Relaxed structures from a DFT study of H at the coincidence interface of Rh(111) with Ta-terminated WC-type TaN(0001)

They can include metastable forms and reference structures, such as a clean host or a free molecule. Learned potentials proposed many of the starting structures, and made any amorphous part.

A periodic cell (HN39Rh96Ta52), relaxed in r2SCAN with the first 42 atoms held:
188
Lattice="10.7495 0 0 -5.3747 9.3093 0 -5.3747 3.1031 24.1894" pbc="T T T"
Rh 2.995 0.157 0.047
Rh 0.379 0.377 0.047
Rh -3.879 7.311 0.047
N 0.799 2.875 20.367
N 3.673 3.554 20.371
N -4.192 4.278 20.402
N -1.276 5.026 20.371
N 1.623 5.718 20.35
N -6.252 6.426 20.367
N -3.349 7.147 20.393
N -0.427 7.853 20.367
N 2.473 8.575 20.371
N -5.403 9.31 20.393
N -2.502 10.007 20.393
N 0.404 10.711 20.402
N -7.465 11.475 20.402
Ta 0.372 4.586 21.834
Ta 3.23 5.201 21.834
Ta 1.268 7.368 21.834
Ta -3.751 8.821 21.839
Ta 5.277 3.033 21.867
Ta -2.529 3.896 21.867
Ta -4.65 5.93 21.858
Ta -1.665 6.715 21.858
Ta -6.618 8.068 21.858
Ta -0.798 9.489 21.858
Ta -8.628 10.225 21.867
Ta -5.806 11.045 21.858
Ta -2.97 11.681 21.858
Rh 0.361 3.271 24.041
Rh 3.103 3.512 24.026
Rh -1.027 5.54 24.026
Rh 1.623 5.718 23.971
Rh -6.376 5.848 24.041
Rh 0.135 8.035 24.041
Rh -7.955 8.103 24.026
Rh -5.049 8.054 24.039
Rh -2.438 8.081 24.039
Rh -3.767 10.329 24.039
Rh -3.614 5.725 24.094
Rh -6.501 10.251 24.094
Rh -1.139 10.488 24.094
Rh 5.684 1.816 2.128
Rh 8.348 1.877 2.13
Rh 4.306 4.123 2.128
Rh -1.1 4.194 2.131
Rh 1.635 4.165 2.12
Rh 6.964 4.154 2.129
Rh 0.273 6.485 2.119
Rh 2.963 6.505 2.12
Rh 1.665 8.839 2.13
Rh 3.003 1.796 2.167
Rh 0.288 1.896 2.175
Rh -2.464 6.486 2.168
Rh 5.6 6.473 2.175
Rh -3.751 8.822 2.243
Rh -1.019 8.786 2.176
Rh 4.331 8.875 2.167
Rh -1.061 1.083 4.341
Rh 4.322 1.051 4.341
Rh 7.009 1.058 4.319
Rh -2.409 3.409 4.319
Rh 0.283 3.417 4.333
Rh 2.958 3.392 4.332
Rh 5.64 3.383 4.319
Rh -3.77 5.715 4.341
Rh -1.059 5.726 4.334
Rh 1.622 5.719 4.32
Rh 4.285 5.708 4.331
Rh 0.297 8.031 4.334
Rh 2.968 8.039 4.332
Rh 1.625 1.077 4.37
Rh -5.109 8.041 4.37
Rh -2.399 8.038 4.372
Rh -1.071 2.613 6.507
Rh 1.604 2.631 6.537
Rh 4.293 2.633 6.505
Rh 6.994 2.618 6.478
Rh 2.954 4.947 6.544
Rh 5.655 4.941 6.507
Rh -2.388 4.952 6.506
Rh 0.286 4.95 6.545
Rh 4.302 7.245 6.533
Rh -3.745 7.265 6.53
Rh -1.044 7.279 6.538
Rh 1.62 7.261 6.545
Rh -5.108 9.59 6.519
Rh -2.412 9.611 6.532
Rh 0.276 9.603 6.51
Rh 2.957 9.577 6.504
Rh 8.308 1.796 8.648
Rh 0.253 1.824 8.715
Rh 2.94 1.866 8.705
Rh 5.613 1.883 8.656
Rh -1.043 4.142 8.707
Rh 4.317 4.206 8.709
Rh 7.049 4.182 8.653
Rh -2.377 6.517 8.711
Rh 5.701 6.48 8.721
Rh -3.733 8.81 8.702
Rh 1.578 8.814 8.711
Rh 4.277 8.77 8.692
Rh -1.09 8.869 8.732
Rh 1.623 4.163 8.766
Rh 0.27 6.493 8.763
Rh 2.961 6.497 8.764
H -5.162 9.538 9.845
Rh -2.372 3.292 10.815
Rh 5.724 3.489 10.824
Rh 1.505 10.396 10.824
Rh 0.339 3.322 11.025
Rh 3.056 3.516 11.032
Rh -1.003 5.58 11.031
Rh -3.613 5.694 10.961
Rh 4.338 5.82 11.02
Rh -5.053 8.005 11.039
Rh 0.178 8.028 11.023
Rh -2.393 8.087 11.019
Rh 2.799 8.057 11.037
Rh -6.567 10.275 10.994
Rh -3.764 10.373 11.036
Rh -1.105 10.513 10.966
Rh 1.62 5.717 11.122
Ta -0.43 1.733 13.215
Ta 2.412 2.374 13.219
Ta 5.288 3.034 13.199
Ta -2.53 3.889 13.196
Ta 0.369 4.586 13.247
Ta 3.235 5.197 13.246
Ta -4.643 5.926 13.207
Ta -1.669 6.714 13.21
Ta 1.269 7.372 13.247
Ta 4.129 8.069 13.214
Ta -3.746 8.822 13.212
Ta -0.8 9.495 13.206
Ta 2.118 10.228 13.202
N -2.085 2.161 14.668
N 0.803 2.875 14.704
N 3.679 3.555 14.702
N -4.189 4.281 14.668
N -1.276 5.023 14.699
N 1.624 5.719 14.724
N 4.5 6.428 14.7
N -3.348 7.148 14.668
N -0.428 7.854 14.701
N 2.472 8.576 14.701
N -5.4 9.309 14.67
N -2.502 10.007 14.67
N 0.4 10.709 14.67
Ta 2.454 2.371 16.099
Ta 5.345 3.083 16.092
Ta -2.517 3.813 16.091
Ta 0.38 4.529 16.109
Ta 3.277 5.236 16.109
Ta -4.585 5.954 16.094
Ta -1.69 6.674 16.097
Ta 1.216 7.391 16.109
Ta -6.64 8.11 16.098
Ta -3.75 8.821 16.09
Ta -0.849 9.531 16.095
Ta 2.046 10.257 16.092
Ta -5.816 10.978 16.096
N 0.798 2.853 17.536
N 3.695 3.558 17.536
N -4.17 4.282 17.534
N -1.282 5.005 17.535
N 1.624 5.718 17.537
N -6.23 6.435 17.535
N -3.344 7.15 17.532
N -0.444 7.867 17.535
N 2.459 8.591 17.535
N -5.402 9.304 17.533
N -2.506 10.01 17.533
N 0.39 10.728 17.535
N -7.472 11.454 17.535
Ta 5.344 3.083 18.978
Ta -2.519 3.814 18.978
Ta 0.379 4.529 18.965
Ta 3.276 5.235 18.965
Ta -4.587 5.953 18.973
Ta -1.69 6.674 18.971
Ta 1.216 7.39 18.965
Ta -6.641 8.11 18.971
Ta -3.751 8.821 18.972
Ta -0.85 9.531 18.973
Ta -8.704 10.258 18.978
Ta -5.817 10.979 18.974
Ta -2.922 11.679 18.972

A periodic cell (HN39Rh96Ta52), relaxed in r2SCAN with the first 42 atoms held:
188
Lattice="10.7495 0 0 -5.3747 9.3093 0 -5.3747 3.1031 24.1894" pbc="T T T"
Rh 2.995 0.157 0.047
Rh 0.379 0.377 0.047
Rh -3.879 7.311 0.047
N 0.799 2.875 20.367
N 3.673 3.554 20.371
N -4.192 4.278 20.402
N -1.276 5.026 20.371
N 1.623 5.718 20.35
N -6.252 6.426 20.367
N -3.349 7.147 20.393
N -0.427 7.853 20.367
N 2.473 8.575 20.371
N -5.403 9.31 20.393
N -2.502 10.007 20.393
N 0.404 10.711 20.402
N -7.465 11.475 20.402
Ta 0.372 4.586 21.834
Ta 3.23 5.201 21.834
Ta 1.268 7.368 21.834
Ta -3.751 8.821 21.839
Ta 5.277 3.033 21.867
Ta -2.529 3.896 21.867
Ta -4.65 5.93 21.858
Ta -1.665 6.715 21.858
Ta -6.618 8.068 21.858
Ta -0.798 9.489 21.858
Ta -8.628 10.225 21.867
Ta -5.806 11.045 21.858
Ta -2.97 11.681 21.858
Rh 0.361 3.271 24.041
Rh 3.103 3.512 24.026
Rh -1.027 5.54 24.026
Rh 1.623 5.718 23.971
Rh -6.376 5.848 24.041
Rh 0.135 8.035 24.041
Rh -7.955 8.103 24.026
Rh -5.049 8.054 24.039
Rh -2.438 8.081 24.039
Rh -3.767 10.329 24.039
Rh -3.614 5.725 24.094
Rh -6.501 10.251 24.094
Rh -1.139 10.488 24.094
Rh 5.693 1.83 2.13
Rh 8.358 1.89 2.13
Rh 4.316 4.135 2.128
Rh -1.09 4.207 2.131
Rh 1.644 4.178 2.119
Rh 6.974 4.166 2.131
Rh 0.282 6.499 2.121
Rh 2.971 6.516 2.12
Rh 1.674 8.853 2.13
Rh 3.013 1.808 2.167
Rh 0.299 1.908 2.173
Rh -2.455 6.499 2.169
Rh 5.609 6.485 2.177
Rh -3.743 8.833 2.243
Rh -1.01 8.8 2.178
Rh 4.339 8.885 2.167
Rh -1.044 1.102 4.34
Rh 4.335 1.073 4.345
Rh 7.025 1.079 4.32
Rh -2.394 3.429 4.32
Rh 0.3 3.436 4.331
Rh 2.974 3.412 4.331
Rh 5.654 3.404 4.319
Rh -3.756 5.736 4.344
Rh -1.044 5.746 4.335
Rh 1.637 5.739 4.321
Rh 4.3 5.728 4.333
Rh 0.313 8.053 4.336
Rh 2.983 8.059 4.333
Rh 1.641 1.096 4.37
Rh -5.094 8.06 4.373
Rh -2.385 8.059 4.373
Rh -1.048 2.643 6.501
Rh 7.014 2.646 6.479
Rh 1.627 2.659 6.536
Rh 4.312 2.66 6.51
Rh -2.367 4.979 6.508
Rh 0.31 4.978 6.544
Rh 2.978 4.975 6.548
Rh 5.675 4.969 6.513
Rh -3.725 7.292 6.535
Rh -1.024 7.307 6.538
Rh 1.641 7.291 6.547
Rh 4.322 7.272 6.536
Rh -5.085 9.614 6.525
Rh -2.392 9.635 6.534
Rh 0.295 9.632 6.511
Rh 2.977 9.602 6.504
Rh 8.345 1.83 8.642
Rh 0.29 1.836 8.7
Rh 2.96 1.89 8.714
Rh 5.64 1.921 8.66
Rh -3.674 4.217 8.658
Rh -1.008 4.18 8.7
Rh 4.347 4.238 8.719
Rh -5.025 6.525 8.735
Rh -2.349 6.552 8.707
Rh 4.332 8.811 8.693
Rh -3.728 8.852 8.714
Rh -1.068 8.901 8.728
Rh 1.601 8.856 8.712
Rh 1.656 4.199 8.759
Rh 0.297 6.531 8.765
Rh 2.987 6.536 8.765
Rh -2.33 3.338 10.811
Rh -6.459 10.357 10.829
Rh 1.546 10.453 10.822
Rh 5.758 3.546 10.851
Rh 0.39 3.344 11.02
Rh 3.092 3.554 11.039
Rh -0.962 5.621 11.022
Rh -3.577 5.74 10.958
Rh -5.04 8.062 11.005
Rh -2.373 8.123 11.017
Rh 0.216 8.082 11.01
Rh 2.843 8.11 11.023
Rh -3.758 10.384 11.009
Rh -1.074 10.551 10.972
Rh 1.654 5.753 11.121
Rh 4.355 5.878 11.053
H -6.981 9.764 12.542
Ta -0.417 1.765 13.208
Ta 2.399 2.365 13.206
Ta 5.266 3.024 13.202
Ta -2.549 3.87 13.199
Ta 0.361 4.592 13.241
Ta -4.637 5.899 13.206
Ta -1.689 6.702 13.206
Ta 1.261 7.371 13.241
Ta 4.133 7.985 13.232
Ta -3.779 8.81 13.205
Ta -0.836 9.482 13.203
Ta 2.046 10.231 13.223
Ta 3.224 5.177 13.251
N -2.101 2.156 14.669
N 0.788 2.868 14.694
N 3.668 3.542 14.707
N -4.2 4.268 14.677
N -1.289 5.015 14.695
N 1.614 5.711 14.722
N 4.492 6.409 14.707
N -3.36 7.137 14.665
N -0.44 7.846 14.696
N 2.462 8.56 14.701
N -5.406 9.292 14.671
N -2.517 9.998 14.666
N 0.388 10.697 14.669
Ta 2.444 2.362 16.096
Ta 5.336 3.076 16.095
Ta -2.525 3.805 16.092
Ta 0.37 4.523 16.107
Ta 3.267 5.225 16.112
Ta -4.593 5.944 16.096
Ta -1.698 6.667 16.094
Ta 1.206 7.382 16.107
Ta -6.648 8.101 16.101
Ta -3.759 8.813 16.087
Ta -0.86 9.523 16.093
Ta 2.038 10.248 16.096
Ta -5.825 10.969 16.092
N 0.791 2.847 17.533
N 3.688 3.552 17.536
N -4.175 4.276 17.535
N -1.287 5 17.534
N 1.617 5.713 17.536
N -6.235 6.428 17.537
N -3.349 7.144 17.531
N -0.451 7.862 17.533
N 2.453 8.586 17.536
N -5.408 9.3 17.531
N -2.513 10.005 17.531
N 0.384 10.721 17.535
N -7.477 11.447 17.534
Ta 5.341 3.08 18.979
Ta -2.521 3.811 18.978
Ta 0.376 4.526 18.964
Ta 3.273 5.232 18.966
Ta -4.589 5.95 18.974
Ta -1.693 6.672 18.97
Ta 1.213 7.388 18.965
Ta -6.644 8.107 18.972
Ta -3.754 8.819 18.972
Ta -0.853 9.528 18.973
Ta -8.707 10.255 18.979
Ta -5.819 10.976 18.972
Ta -2.926 11.677 18.971

A periodic cell (HN39Rh95Ta52), relaxed in r2SCAN with the first 42 atoms held:
187
Lattice="10.7495 0 0 -5.3747 9.3093 0 -5.3747 3.1031 24.1894" pbc="T T T"
Rh 2.995 0.157 0.047
Rh 0.379 0.377 0.047
Rh -3.879 7.311 0.047
N 0.799 2.875 20.367
N 3.673 3.554 20.371
N -4.192 4.278 20.402
N -1.276 5.026 20.371
N 1.623 5.718 20.35
N -6.252 6.426 20.367
N -3.349 7.147 20.393
N -0.427 7.853 20.367
N 2.473 8.575 20.371
N -5.403 9.31 20.393
N -2.502 10.007 20.393
N 0.404 10.711 20.402
N -7.465 11.475 20.402
Ta 0.372 4.586 21.834
Ta 3.23 5.201 21.834
Ta 1.268 7.368 21.834
Ta -3.751 8.821 21.839
Ta 5.277 3.033 21.867
Ta -2.529 3.896 21.867
Ta -4.65 5.93 21.858
Ta -1.665 6.715 21.858
Ta -6.618 8.068 21.858
Ta -0.798 9.489 21.858
Ta -8.628 10.225 21.867
Ta -5.806 11.045 21.858
Ta -2.97 11.681 21.858
Rh 0.361 3.271 24.041
Rh 3.103 3.512 24.026
Rh -1.027 5.54 24.026
Rh 1.623 5.718 23.971
Rh -6.376 5.848 24.041
Rh 0.135 8.035 24.041
Rh -7.955 8.103 24.026
Rh -5.049 8.054 24.039
Rh -2.438 8.081 24.039
Rh -3.767 10.329 24.039
Rh -3.614 5.725 24.094
Rh -6.501 10.251 24.094
Rh -1.139 10.488 24.094
Rh 5.717 1.805 2.136
Rh 8.384 1.865 2.138
Rh 4.34 4.109 2.14
Rh 7.001 4.14 2.139
Rh -1.061 4.182 2.146
Rh 1.67 4.154 2.132
Rh 0.305 6.474 2.132
Rh 2.996 6.49 2.131
Rh 1.696 8.829 2.135
Rh 3.036 1.788 2.176
Rh 0.324 1.887 2.187
Rh -2.432 6.474 2.175
Rh 5.636 6.457 2.186
Rh -3.719 8.811 2.248
Rh -0.989 8.776 2.178
Rh 4.365 8.861 2.174
Rh 7.064 1.041 4.334
Rh -2.354 3.389 4.332
Rh 5.699 3.362 4.335
Rh 1.675 5.706 4.348
Rh 4.341 5.689 4.348
Rh 0.347 8.018 4.34
Rh 3.021 8.023 4.339
Rh 4.377 1.032 4.352
Rh -1.005 1.064 4.352
Rh 1.682 1.057 4.384
Rh 0.338 3.395 4.357
Rh 3.021 3.368 4.359
Rh -3.716 5.697 4.357
Rh -1.009 5.709 4.35
Rh -5.056 8.025 4.382
Rh -2.35 8.022 4.381
Rh -0.994 2.592 6.529
Rh 4.378 2.599 6.546
Rh 7.074 2.591 6.505
Rh -2.315 4.926 6.53
Rh 5.728 4.911 6.531
Rh -3.676 7.244 6.545
Rh 4.368 7.218 6.546
Rh -5.038 9.569 6.549
Rh 0.352 9.584 6.53
Rh 3.029 9.553 6.519
Rh 1.681 2.606 6.562
Rh 0.362 4.928 6.564
Rh 3.031 4.914 6.564
Rh 1.689 7.243 6.562
Rh -0.976 7.261 6.552
Rh -2.34 9.589 6.551
Rh 8.401 1.748 8.678
Rh 3.037 1.824 8.744
Rh 5.75 1.83 8.727
Rh -3.61 4.141 8.687
Rh -0.954 4.115 8.727
Rh 4.424 4.165 8.747
Rh -4.968 6.46 8.734
Rh -2.301 6.492 8.727
Rh 4.379 8.74 8.707
Rh -3.676 8.791 8.727
Rh -1 8.847 8.744
Rh 1.658 8.803 8.744
Rh 0.344 1.766 8.755
Rh 1.714 4.136 8.777
Rh 0.345 6.478 8.783
Rh 3.044 6.463 8.768
H 8.071 1.486 10.558
Rh -2.25 3.225 10.873
Rh 5.863 3.42 10.875
Rh 0.463 3.275 11.048
Rh -0.918 5.569 11.038
Rh -3.518 5.659 10.985
Rh 4.43 5.758 11.021
Rh -4.976 7.976 11.018
Rh 2.899 8.009 10.977
Rh -2.303 8.067 11.024
Rh 0.301 8.06 10.988
Rh -6.43 10.181 10.962
Rh -3.654 10.336 11.013
Rh -0.907 10.488 10.975
Rh 3.172 3.471 11.06
Rh 1.693 5.681 11.115
Ta 2.021 10.271 13.056
Ta -0.485 1.76 13.204
Ta 2.361 2.38 13.22
Ta 5.222 3.048 13.214
Ta -2.58 3.89 13.209
Ta 0.35 4.59 13.245
Ta 3.223 5.208 13.244
Ta -4.662 5.946 13.201
Ta -1.701 6.706 13.209
Ta 1.259 7.378 13.225
Ta 4.099 8.114 13.193
Ta -3.782 8.837 13.204
Ta -0.85 9.487 13.212
N -2.141 2.162 14.628
N 2.444 8.609 14.643
N 0.355 10.72 14.645
N 0.768 2.881 14.703
N 3.64 3.566 14.709
N -4.226 4.292 14.67
N -1.306 5.024 14.697
N 1.602 5.727 14.717
N 4.478 6.445 14.689
N -3.372 7.157 14.662
N -0.453 7.856 14.691
N -5.431 9.328 14.659
N -2.536 10.016 14.675
Ta 2.017 10.265 16.048
Ta 2.427 2.378 16.1
Ta 5.318 3.092 16.091
Ta -2.546 3.817 16.087
Ta 0.356 4.535 16.106
Ta 3.254 5.247 16.105
Ta -4.61 5.964 16.09
Ta -1.71 6.679 16.093
Ta 1.194 7.401 16.094
Ta -6.665 8.124 16.081
Ta -3.774 8.83 16.085
Ta -0.873 9.536 16.09
Ta -5.845 10.985 16.086
N 0.778 2.857 17.533
N 3.677 3.565 17.535
N -4.187 4.287 17.531
N -1.299 5.009 17.531
N 1.608 5.726 17.531
N -6.247 6.444 17.528
N -3.359 7.155 17.529
N -0.458 7.87 17.528
N 2.441 8.602 17.517
N -5.42 9.311 17.526
N -2.523 10.014 17.531
N 0.378 10.73 17.523
N -7.494 11.455 17.52
Ta 5.336 3.085 18.976
Ta -2.528 3.815 18.975
Ta 0.37 4.532 18.963
Ta 3.267 5.239 18.963
Ta -4.595 5.957 18.971
Ta -1.698 6.676 18.969
Ta 1.208 7.394 18.959
Ta -6.65 8.114 18.965
Ta -3.76 8.824 18.97
Ta -0.857 9.534 18.97
Ta -8.713 10.26 18.967
Ta -5.827 10.981 18.969
Ta -2.931 11.682 18.971

A slab (HN39Rh96Ta52, net moment 5.1 μB), relaxed in r2SCAN with the first 42 atoms held:
188
Lattice="10.7495 0 0 -5.3747 9.3093 0 0 0 34.85" pbc="T T F"
N 0.803 2.876 13.643
N 3.677 3.555 13.647
N -1.272 5.027 13.647
N 1.627 5.719 13.626
N 4.501 6.427 13.643
N -0.423 7.855 13.643
N 2.477 8.576 13.647
N 10.725 0.002 13.669
N 2.876 0.699 13.669
N 5.783 1.403 13.678
N 8.663 2.167 13.678
N 6.561 4.279 13.678
N -3.345 7.148 13.669
Ta 4.581 0.181 15.133
Ta 7.5 0.917 15.143
Ta -0.427 1.738 15.133
Ta 2.408 2.373 15.134
Ta 5.281 3.034 15.143
Ta 8.224 3.897 15.143
Ta 0.376 4.587 15.11
Ta 3.234 5.202 15.11
Ta 6.103 5.931 15.133
Ta -1.661 6.716 15.134
Ta 1.272 7.369 15.11
Ta 4.135 8.069 15.134
Ta -3.747 8.822 15.115
Rh 1.627 5.719 17.247
Rh 1.612 1.021 17.314
Rh 0.365 3.272 17.317
Rh 3.107 3.513 17.302
Rh -1.023 5.542 17.302
Rh 4.377 5.85 17.317
Rh 0.139 8.036 17.317
Rh -2.434 8.082 17.314
Rh 2.798 8.104 17.302
Rh 5.704 8.055 17.314
Rh 9.627 0.943 17.37
Rh 4.24 1.18 17.37
Rh 7.139 5.726 17.37
Rh 6.875 1.106 17.512
Rh 8.373 3.261 17.512
Rh 5.757 3.482 17.512
H 8.655 2.139 5.449
Ta 4.525 0.233 6.502
Ta 7.395 0.928 6.51
Ta -0.414 1.652 6.509
Ta 2.446 2.375 6.504
Ta 5.34 3.095 6.505
Ta 8.235 3.837 6.509
Ta 0.392 4.532 6.501
Ta 3.281 5.241 6.498
Ta 6.18 5.952 6.505
Ta -1.68 6.669 6.501
Ta 1.216 7.399 6.501
Ta 4.111 8.098 6.503
Ta -3.753 8.824 6.503
N 2.866 0.705 7.97
N 5.758 1.419 7.969
N 8.655 2.139 7.962
N 0.805 2.853 7.966
N 3.698 3.57 7.967
N 6.586 4.291 7.97
N -1.269 5.008 7.966
N 1.626 5.716 7.963
N 4.52 6.438 7.966
N -3.334 7.15 7.97
N -0.44 7.869 7.967
N 2.452 8.581 7.966
N 5.353 9.298 7.968
Ta 4.521 0.228 9.37
Ta 7.417 0.947 9.37
Ta -0.44 1.663 9.369
Ta 2.456 2.376 9.369
Ta 5.349 3.092 9.372
Ta 8.241 3.81 9.37
Ta 0.385 4.525 9.363
Ta 3.281 5.241 9.363
Ta 6.173 5.959 9.371
Ta -1.682 6.675 9.368
Ta 1.214 7.39 9.364
Ta 4.108 8.108 9.368
Ta -3.747 8.822 9.371
N 2.87 0.704 10.811
N 5.765 1.421 10.812
N 8.655 2.143 10.81
N 0.8 2.855 10.804
N 3.697 3.566 10.804
N 6.586 4.285 10.812
N -1.273 5.005 10.804
N 1.627 5.719 10.795
N 4.521 6.436 10.803
N -3.337 7.151 10.811
N -0.44 7.868 10.804
N 2.458 8.588 10.804
N 5.349 9.303 10.81
Ta -0.439 1.67 12.25
Ta 2.456 2.373 12.246
Ta 0.384 4.53 12.235
Ta 3.279 5.237 12.235
Ta -1.685 6.675 12.246
Ta 1.219 7.391 12.236
Ta 4.111 8.11 12.246
Ta 4.528 0.224 12.25
Ta 7.423 0.948 12.256
Ta 5.347 3.086 12.256
Ta 8.236 3.815 12.256
Ta 6.167 5.955 12.25
Ta -3.748 8.823 12.251
Rh 0.277 0.277 19.592
Rh 2.966 0.302 19.591
Rh 5.604 0.266 19.64
Rh 8.291 0.278 19.634
Rh -1.01 2.58 19.64
Rh 1.669 2.637 19.599
Rh 4.334 2.671 19.633
Rh -2.363 4.901 19.634
Rh 0.315 4.92 19.601
Rh 2.977 4.982 19.601
Rh 5.668 5.005 19.64
Rh -1.061 7.226 19.601
Rh -3.731 7.271 19.591
Rh 1.593 7.257 19.601
Rh 4.278 7.297 19.6
Rh 7.004 2.617 19.703
Rh 0.304 1.827 21.802
Rh 2.98 1.844 21.802
Rh 5.649 1.843 21.83
Rh 8.351 1.83 21.829
Rh -1.04 4.148 21.812
Rh 1.645 4.165 21.799
Rh 4.326 4.193 21.812
Rh 7.012 4.177 21.83
Rh -2.402 6.488 21.803
Rh 0.276 6.484 21.799
Rh 2.968 6.51 21.798
Rh 5.663 6.519 21.802
Rh -3.745 8.823 21.791
Rh -1.08 8.814 21.802
Rh 1.603 8.818 21.812
Rh 4.31 8.826 21.802
Rh 1.636 1.064 24.012
Rh 4.314 1.058 24.011
Rh 7.004 1.061 24.012
Rh 9.702 1.064 24.01
Rh 0.297 3.392 24.006
Rh 2.977 3.394 24.004
Rh 5.66 3.397 24.013
Rh 8.355 3.393 24.013
Rh -1.055 5.718 24.005
Rh 1.631 5.72 23.997
Rh 4.315 5.728 24.007
Rh 7.003 5.728 24.01
Rh -2.402 8.045 24.012
Rh 0.283 8.041 24.007
Rh 2.973 8.048 24.005
Rh 5.662 8.051 24.011
Rh 0.288 0.29 26.193
Rh 2.973 0.288 26.194
Rh 5.66 0.288 26.188
Rh 8.35 0.29 26.186
Rh -1.055 2.617 26.187
Rh 1.633 2.617 26.189
Rh 4.317 2.616 26.186
Rh 7.005 2.618 26.187
Rh -2.402 4.946 26.186
Rh 0.287 4.944 26.187
Rh 2.974 4.946 26.186
Rh 5.66 4.947 26.187
Rh -3.746 7.274 26.194
Rh -1.06 7.27 26.189
Rh 1.629 7.271 26.186
Rh 4.317 7.275 26.189
Rh 0.292 1.844 28.344
Rh 2.981 1.841 28.345
Rh 5.666 1.84 28.341
Rh 8.354 1.843 28.341
Rh -1.053 4.169 28.341
Rh 1.637 4.169 28.34
Rh 4.322 4.17 28.341
Rh 7.008 4.169 28.341
Rh -2.399 6.495 28.345
Rh 0.29 6.495 28.34
Rh 2.977 6.498 28.34
Rh 5.663 6.497 28.344
Rh -3.741 8.824 28.349
Rh -1.052 8.822 28.345
Rh 1.634 8.823 28.341
Rh 4.321 8.826 28.345
